Relaxed point defects in ZnO (P63mc)

Each is one defect in a periodic cell, named by the atoms that it adds and removes. Nearby atoms may have rearranged, and its site needn't be the most stable one. Unless it was free, the lattice is the bulk crystal's, which may come from another functional.

One interstitial Br atom (BrO36Zn36, charge -1), loosely relaxed in r2SCAN:
73
Lattice="9.7045 0 0 4.8523 8.4044 0 0 0 10.4244" pbc="T T T"
Zn 3.262 1.877 0.045
Zn 6.518 1.906 0.029
Zn 9.671 1.888 0.041
Zn 11.419 4.714 0.017
Zn 4.706 4.78 0.072
O 12.836 5.764 0.868
O 3.296 1.83 2.014
O 6.493 1.984 2.013
O 9.737 1.982 2.015
O 8.101 4.754 1.984
O 6.537 7.514 1.982
O 9.795 7.456 1.962
O 11.219 4.409 2.138
O 4.989 4.564 2.118
Br 13.063 7.951 2.237
Zn 3.278 3.748 2.547
Zn 11.316 6.282 2.464
Zn 4.944 0.931 2.583
Zn 1.617 0.997 2.593
Zn 5.094 6.377 2.648
Zn 8.156 6.61 2.593
Zn 6.573 3.795 2.71
Zn 9.591 3.787 2.747
Zn 8.112 1.676 3.055
O 11.367 6.53 4.515
O 1.628 0.994 4.576
O 4.919 0.968 4.565
O 3.29 3.73 4.563
O 4.925 6.564 4.623
O 8.119 6.553 4.565
O 6.538 3.761 4.676
O 9.673 3.756 4.705
O 8.113 1.112 4.898
Zn 11.373 4.665 5.129
Zn 9.763 7.488 5.125
Zn 12.967 7.534 5.128
Zn 3.284 1.874 5.194
Zn 4.874 4.683 5.192
Zn 6.538 7.54 5.198
Zn 8.105 4.741 5.342
Zn 6.399 1.943 5.407
Zn 9.834 1.934 5.413
O 11.333 4.643 7.094
O 4.87 4.673 7.147
O 6.538 7.543 7.148
O 9.676 7.535 7.08
O 12.956 7.505 7.113
O 3.259 1.847 7.156
O 6.455 1.926 7.342
O 9.754 1.908 7.347
O 8.093 4.703 7.294
Zn 11.296 6.539 7.599
Zn 4.907 6.567 7.662
Zn 8.098 0.948 7.825
Zn 3.247 3.732 7.765
Zn 8.119 6.598 7.844
Zn 4.844 0.931 7.885
Zn 1.674 0.954 7.912
Zn 6.439 3.81 7.95
Zn 9.749 3.802 7.909
O 11.135 6.564 9.496
O 5.005 6.585 9.582
O 3.254 3.617 9.675
O 8.089 0.889 9.798
O 4.888 0.959 9.847
O 8.094 6.58 9.806
O 1.616 0.97 9.871
O 6.427 3.802 9.903
O 9.732 3.775 9.867
Zn 12.904 7.294 10.084
Zn 8.091 4.712 10.422
Zn 6.468 7.492 10.42
Zn 9.732 7.486 10.404

One interstitial Br atom (BrO36Zn36, charge +1), relaxed in r2SCAN:
73
Lattice="9.7045 0 0 4.8523 8.4044 0 0 0 10.4244" pbc="T T T"
O 10.039 2.03 1.843
O 12.939 6.939 1.777
Br 8.958 0.311 1.946
O 3.273 1.894 1.946
O 6.317 1.967 1.942
O 4.85 4.604 1.938
O 8.122 4.639 1.971
O 11.312 4.635 1.96
O 6.614 7.391 1.982
O 9.759 7.465 1.974
Zn 1.8 0.87 2.622
Zn 4.777 0.901 2.577
Zn 3.225 3.739 2.584
Zn 6.466 3.834 2.575
Zn 9.722 3.756 2.633
Zn 5.036 6.372 2.636
Zn 8.195 6.483 2.624
Zn 11.282 6.46 2.633
Zn 7.403 1.411 3.308
O 1.639 0.922 4.571
O 4.886 0.95 4.563
O 3.249 3.734 4.561
O 6.485 3.71 4.566
O 9.71 3.724 4.59
O 4.883 6.535 4.576
O 8.132 6.52 4.586
O 11.353 6.559 4.584
O 8.016 1.004 4.984
Zn 3.243 1.877 5.21
Zn 4.853 4.667 5.211
Zn 8.096 4.664 5.231
Zn 11.344 4.674 5.192
Zn 6.52 7.46 5.205
Zn 9.728 7.486 5.214
Zn 9.79 1.884 5.269
Zn 12.98 7.432 5.257
Zn 6.266 1.99 5.499
O 11.336 4.655 7.146
O 3.26 1.861 7.172
O 9.756 1.866 7.223
O 4.872 4.646 7.169
O 8.079 4.661 7.187
O 12.955 7.428 7.217
O 6.506 7.458 7.16
O 9.702 7.486 7.171
O 6.426 1.889 7.376
Zn 8.106 0.925 7.736
Zn 1.659 0.904 7.808
Zn 3.239 3.731 7.799
Zn 9.714 3.751 7.779
Zn 4.902 6.517 7.774
Zn 8.11 6.524 7.82
Zn 11.295 6.513 7.762
Zn 4.811 0.898 7.906
Zn 6.477 3.782 7.907
O 8.114 0.915 9.702
O 9.716 3.768 9.741
O 4.923 6.516 9.743
O 11.277 6.498 9.723
O 1.673 0.905 9.774
O 3.241 3.742 9.768
O 8.118 6.526 9.782
O 4.874 0.921 9.855
O 6.496 3.733 9.856
Zn 9.759 1.901 10.234
Zn 12.931 7.382 10.159
Zn 6.531 1.839 10.385
Zn 3.258 1.886 10.407
Zn 4.854 4.666 10.401
Zn 8.12 4.676 10.413
Zn 11.332 4.662 10.418
Zn 6.517 7.455 10.422
Zn 9.72 7.453 10.42

One interstitial Br atom (BrO36Zn36, atomic moments summing to 0.9 μB), loosely relaxed in r2SCAN:
73
Lattice="9.7045 0 0 4.8523 8.4044 0 0 0 10.4244" pbc="T T T"
Zn 3.255 1.916 0.042
Zn 9.669 1.884 0.029
Zn 8.073 4.717 0.01
Zn 11.326 4.745 0.026
Zn 6.481 7.522 0.007
Zn 4.762 4.822 0.072
O 12.777 5.85 0.845
O 3.294 1.861 2.009
O 6.49 1.942 1.988
O 9.734 1.937 2.01
O 8.095 4.722 1.997
O 6.602 7.513 1.994
O 9.817 7.47 1.956
O 11.224 4.442 2.071
O 4.964 4.612 2.089
Br 13.147 7.786 2.133
Zn 4.914 0.938 2.591
Zn 1.641 0.99 2.605
Zn 3.272 3.753 2.58
Zn 11.253 6.294 2.566
Zn 8.206 6.58 2.599
Zn 9.612 3.747 2.717
Zn 6.539 3.762 2.685
Zn 5.277 6.349 2.791
Zn 8.094 1.557 2.966
O 11.371 6.523 4.549
O 1.643 0.98 4.583
O 4.905 0.969 4.565
O 3.282 3.743 4.573
O 8.135 6.542 4.567
O 9.682 3.749 4.671
O 6.531 3.755 4.652
O 4.957 6.543 4.702
O 8.116 1.044 4.81
Zn 9.756 7.498 5.14
Zn 3.281 1.884 5.214
Zn 11.361 4.646 5.178
Zn 6.583 7.542 5.242
Zn 12.986 7.494 5.166
Zn 6.426 1.923 5.348
Zn 4.876 4.645 5.251
Zn 8.106 4.723 5.33
Zn 9.813 1.914 5.357
O 11.324 4.638 7.133
O 9.67 7.541 7.091
O 3.254 1.893 7.183
O 4.859 4.674 7.199
O 12.952 7.497 7.151
O 6.545 7.551 7.184
O 6.454 1.927 7.287
O 9.75 1.907 7.297
O 8.09 4.705 7.284
Zn 11.275 6.535 7.591
Zn 4.925 6.571 7.685
Zn 8.095 0.973 7.775
Zn 3.237 3.759 7.832
Zn 4.845 0.947 7.856
Zn 1.667 0.973 7.906
Zn 6.452 3.794 7.931
Zn 9.726 3.784 7.903
Zn 8.123 6.59 7.859
O 11.118 6.545 9.507
O 4.988 6.615 9.62
O 8.076 0.931 9.756
O 4.864 0.982 9.824
O 3.22 3.729 9.775
O 8.09 6.582 9.821
O 1.623 0.996 9.868
O 6.421 3.806 9.888
O 9.703 3.769 9.863
Zn 12.883 7.365 9.941
Zn 6.498 1.914 10.423
Zn 9.716 7.514 10.4
